Relaxed structures: P4/mmm CoPt(001) on Cmcm V2B3(010)

5 cells of CoPt(001) on 4 of V2B3(010), with [2-10] along [001]; the film is strained by +1.1% and −0.6% in the plane and −0.2% along its normal. The learned potential PET-MAD placed the film on the substrate, for up to three pairs of terminations. DFT then relaxed up to 6 Å on each side of the interface, with the rest of the substrate held and the rest of the film rigid, and the same atoms of each slab alone.

The interface (48 B, 20 Co, 20 Pt and 32 V atoms), relaxed in r2SCAN+rVV10:
120
Lattice="5.9362 0 0 0 6.0405 0 0 0 44.8" pbc="T T F"
V 0.743 1.508 6.705
V 3.711 1.508 6.705
V 0.743 4.529 6.705
V 3.711 4.529 6.705
B 2.229 3.015 7.215
B 5.197 3.015 7.215
B 2.229 6.035 7.215
B 5.197 6.035 7.215
B 0.743 -0.001 8.185
B 3.711 -0.001 8.185
B 0.743 3.02 8.185
B 3.711 3.02 8.185
V 2.226 1.511 9.091
V 5.194 1.511 9.091
V 2.226 4.531 9.091
V 5.194 4.531 9.091
B 0.742 3.019 9.917
B 3.71 3.019 9.917
B 0.742 6.04 9.917
B 3.71 6.04 9.917
B 2.226 0 10.774
B 5.194 0 10.774
B 2.226 3.02 10.774
B 5.194 3.02 10.774
V 0.742 1.51 11.636
V 3.71 1.51 11.636
V 0.742 4.53 11.636
V 3.71 4.53 11.636
B 2.226 0 12.499
B 5.194 0 12.499
B 2.226 3.02 12.499
B 5.194 3.02 12.499
B 0.742 0 13.439
B 3.71 0 13.439
B 0.742 3.02 13.439
B 3.71 3.02 13.439
V 2.226 1.51 14.102
V 5.194 1.51 14.102
V 2.226 4.53 14.102
V 5.194 4.53 14.102
V 0.742 0 15.746
V 3.71 0 15.746
V 0.742 3.02 15.746
V 3.71 3.02 15.746
B 2.226 1.51 16.409
B 5.194 1.51 16.409
B 2.226 4.53 16.409
B 5.194 4.53 16.409
B 0.742 1.51 17.349
B 3.71 1.51 17.349
B 0.742 4.53 17.349
B 3.71 4.53 17.349
V 2.226 0 18.212
V 5.194 0 18.212
V 2.226 3.02 18.212
V 5.194 3.02 18.212
B 0.743 1.51 19.071
B 3.711 1.51 19.072
B 0.743 4.53 19.068
B 3.711 4.53 19.068
B 2.228 1.509 19.939
B 5.194 1.511 19.939
B 2.229 4.53 19.928
B 5.193 4.53 19.927
V 0.746 0.001 20.784
V 3.713 0.003 20.785
V 0.741 3.019 20.783
V 3.709 3.016 20.785
B 2.229 1.498 21.683
B 5.195 1.521 21.682
B 2.231 4.515 21.657
B 5.193 4.545 21.656
B 0.744 4.531 22.534
B 0.744 1.508 22.588
B 3.712 1.511 22.617
B 3.713 4.528 22.575
V 5.222 0.008 23.255
V 2.199 3.013 23.258
V 5.177 3.06 23.252
V 2.255 5.996 23.251
Co 3.704 1.514 24.983
Co 1.175 0.371 25.225
Co 0.254 2.7 25.249
Co 4.853 5.024 25.249
Co 2.529 4.053 25.253
Pt 5.449 0.918 27.041
Pt 1.941 2.132 27.039
Pt 4.293 3.311 27.031
Pt 0.727 4.547 27.044
Pt 3.094 5.781 27.024
Co 1.315 0.329 28.885
Co 3.694 1.523 28.898
Co 0.141 2.719 28.885
Co 2.521 3.953 28.881
Co 4.866 5.142 28.878
Pt 5.476 0.921 30.736
Pt 1.914 2.129 30.736
Pt 4.288 3.337 30.736
Pt 0.727 4.545 30.736
Pt 3.101 5.753 30.736
Co 1.32 0.317 32.587
Co 3.695 1.525 32.587
Co 0.133 2.733 32.587
Co 2.508 3.941 32.587
Co 4.882 5.149 32.587
Pt 5.476 0.921 34.438
Pt 1.914 2.129 34.438
Pt 4.288 3.337 34.438
Pt 0.727 4.545 34.438
Pt 3.101 5.753 34.438
Co 1.32 0.317 36.289
Co 3.695 1.525 36.289
Co 0.133 2.733 36.289
Co 2.508 3.941 36.289
Co 4.882 5.149 36.289
Pt 5.476 0.921 38.14
Pt 1.914 2.129 38.14
Pt 4.288 3.337 38.14
Pt 0.727 4.545 38.14
Pt 3.101 5.753 38.14

The strained slab of P4/mmm CoPt(001) alone (20 Co and 20 Pt atoms), relaxed in r2SCAN+rVV10:
40
Lattice="5.9362 0 0 0 6.0405 0 0 0 26.88" pbc="T T F"
Co 1.324 0.309 7
Co 3.699 1.517 7
Co 0.137 2.725 7
Co 2.511 3.933 7
Co 4.886 5.141 7
Pt 5.479 0.913 8.815
Pt 1.918 2.121 8.815
Pt 4.292 3.329 8.815
Pt 0.73 4.537 8.815
Pt 3.105 5.745 8.815
Co 1.324 0.309 10.657
Co 3.699 1.517 10.657
Co 0.137 2.725 10.657
Co 2.511 3.933 10.657
Co 4.886 5.141 10.657
Pt 5.479 0.913 12.515
Pt 1.918 2.121 12.515
Pt 4.292 3.329 12.515
Pt 0.73 4.537 12.515
Pt 3.105 5.745 12.515
Co 1.324 0.309 14.365
Co 3.699 1.517 14.365
Co 0.137 2.725 14.365
Co 2.511 3.933 14.365
Co 4.886 5.141 14.365
Pt 5.479 0.913 16.216
Pt 1.918 2.121 16.216
Pt 4.292 3.329 16.216
Pt 0.73 4.537 16.216
Pt 3.105 5.745 16.216
Co 1.324 0.309 18.067
Co 3.699 1.517 18.067
Co 0.137 2.725 18.067
Co 2.511 3.933 18.067
Co 4.886 5.141 18.067
Pt 5.479 0.913 19.918
Pt 1.918 2.121 19.918
Pt 4.292 3.329 19.918
Pt 0.73 4.537 19.918
Pt 3.105 5.745 19.918

The interface (48 B, 20 Co, 20 Pt and 32 V atoms), relaxed in r2SCAN+rVV10:
120
Lattice="5.9362 0 0 0 6.0405 0 0 0 44.8" pbc="T T F"
V 0.743 1.508 6.576
V 3.711 1.508 6.576
V 0.743 4.529 6.576
V 3.711 4.529 6.576
B 2.229 3.015 7.086
B 5.197 3.015 7.086
B 2.229 6.035 7.086
B 5.197 6.035 7.086
B 0.743 -0.001 8.055
B 3.711 -0.001 8.055
B 0.743 3.02 8.055
B 3.711 3.02 8.055
V 2.226 1.511 8.962
V 5.194 1.511 8.962
V 2.226 4.531 8.962
V 5.194 4.531 8.962
B 0.742 3.019 9.788
B 3.71 3.019 9.788
B 0.742 6.04 9.788
B 3.71 6.04 9.788
B 2.226 0 10.645
B 5.194 0 10.645
B 2.226 3.02 10.645
B 5.194 3.02 10.645
V 0.742 1.51 11.507
V 3.71 1.51 11.507
V 0.742 4.53 11.507
V 3.71 4.53 11.507
B 2.226 0 12.37
B 5.194 0 12.37
B 2.226 3.02 12.37
B 5.194 3.02 12.37
B 0.742 0 13.31
B 3.71 0 13.31
B 0.742 3.02 13.31
B 3.71 3.02 13.31
V 2.226 1.51 13.972
V 5.194 1.51 13.972
V 2.226 4.53 13.972
V 5.194 4.53 13.972
V 0.742 0 15.617
V 3.71 0 15.617
V 0.742 3.02 15.617
V 3.71 3.02 15.617
B 2.226 1.51 16.279
B 5.194 1.51 16.279
B 2.226 4.53 16.279
B 5.194 4.53 16.279
B 0.742 1.51 17.219
B 3.71 1.51 17.219
B 0.742 4.53 17.219
B 3.71 4.53 17.219
V 2.226 0 18.083
V 5.194 0 18.083
V 2.226 3.02 18.083
V 5.194 3.02 18.083
B 0.746 1.508 18.942
B 3.713 1.506 18.942
B 0.745 4.532 18.942
B 3.712 4.53 18.942
B 2.231 1.504 19.808
B 5.199 1.507 19.806
B 2.23 4.532 19.81
B 5.198 4.528 19.807
V 0.752 3.021 20.655
V 3.715 3.015 20.654
V 0.746 6.037 20.666
V 3.716 6.034 20.664
B 2.237 1.5 21.547
B 5.208 1.511 21.545
B 5.202 4.516 21.548
B 2.233 4.534 21.555
B 0.755 1.521 22.432
B 3.728 1.502 22.429
B 0.75 4.527 22.446
B 3.72 4.513 22.435
V 2.256 3.009 23.129
V 5.201 6.032 23.127
V 2.231 0.005 23.189
V 5.207 3.011 23.154
Pt 1.483 4.255 25.193
Pt 0.337 0.648 25.27
Pt 2.71 1.819 25.299
Pt 3.889 5.444 25.253
Pt 5.06 3.041 25.58
Co 4.474 1.104 27.124
Co 1.023 2.432 27.131
Co 3.164 3.693 27.118
Co 5.715 4.952 27.125
Co 2.108 6.03 27.138
Pt 5.078 3.037 28.905
Pt 0.333 0.638 28.993
Pt 2.722 1.826 28.982
Pt 1.504 4.245 29.006
Pt 3.898 5.437 28.992
Co 2.114 0.016 30.821
Co 4.489 1.224 30.821
Co 0.927 2.432 30.821
Co 3.301 3.64 30.821
Co 5.676 4.849 30.821
Pt 0.333 0.62 32.672
Pt 2.708 1.828 32.672
Pt 5.082 3.036 32.672
Pt 1.52 4.245 32.672
Pt 3.895 5.453 32.672
Co 2.114 0.016 34.523
Co 4.489 1.224 34.523
Co 0.927 2.432 34.523
Co 3.301 3.64 34.523
Co 5.676 4.849 34.523
Pt 0.333 0.62 36.374
Pt 2.708 1.828 36.374
Pt 5.082 3.036 36.374
Pt 1.52 4.245 36.374
Pt 3.895 5.453 36.374
Co 2.114 0.016 38.224
Co 4.489 1.224 38.224
Co 0.927 2.432 38.224
Co 3.301 3.64 38.224
Co 5.676 4.849 38.224

The strained slab of P4/mmm CoPt(001) alone (20 Co and 20 Pt atoms), relaxed in r2SCAN+rVV10:
40
Lattice="5.9362 0 0 0 6.0405 0 0 0 26.88" pbc="T T F"
Pt 0.35 0.623 7.025
Pt 2.725 1.831 7.025
Pt 5.099 3.039 7.025
Pt 1.537 4.247 7.025
Pt 3.912 5.456 7.025
Co 2.131 0.019 8.774
Co 4.505 1.227 8.774
Co 0.944 2.435 8.774
Co 3.318 3.643 8.774
Co 5.693 4.851 8.774
Pt 0.35 0.623 10.689
Pt 2.725 1.831 10.689
Pt 5.099 3.039 10.689
Pt 1.537 4.247 10.689
Pt 3.912 5.455 10.689
Co 2.131 0.019 12.515
Co 4.505 1.227 12.515
Co 0.944 2.435 12.515
Co 3.318 3.643 12.515
Co 5.693 4.851 12.515
Pt 0.35 0.623 14.365
Pt 2.724 1.831 14.365
Pt 5.099 3.039 14.365
Pt 1.537 4.247 14.365
Pt 3.912 5.455 14.365
Co 2.131 0.019 16.216
Co 4.505 1.227 16.216
Co 0.944 2.435 16.216
Co 3.318 3.643 16.216
Co 5.693 4.851 16.216
Pt 0.35 0.623 18.067
Pt 2.724 1.831 18.067
Pt 5.099 3.039 18.067
Pt 1.537 4.247 18.067
Pt 3.912 5.455 18.067
Co 2.131 0.019 19.918
Co 4.505 1.227 19.918
Co 0.944 2.435 19.918
Co 3.318 3.643 19.918
Co 5.693 4.851 19.918
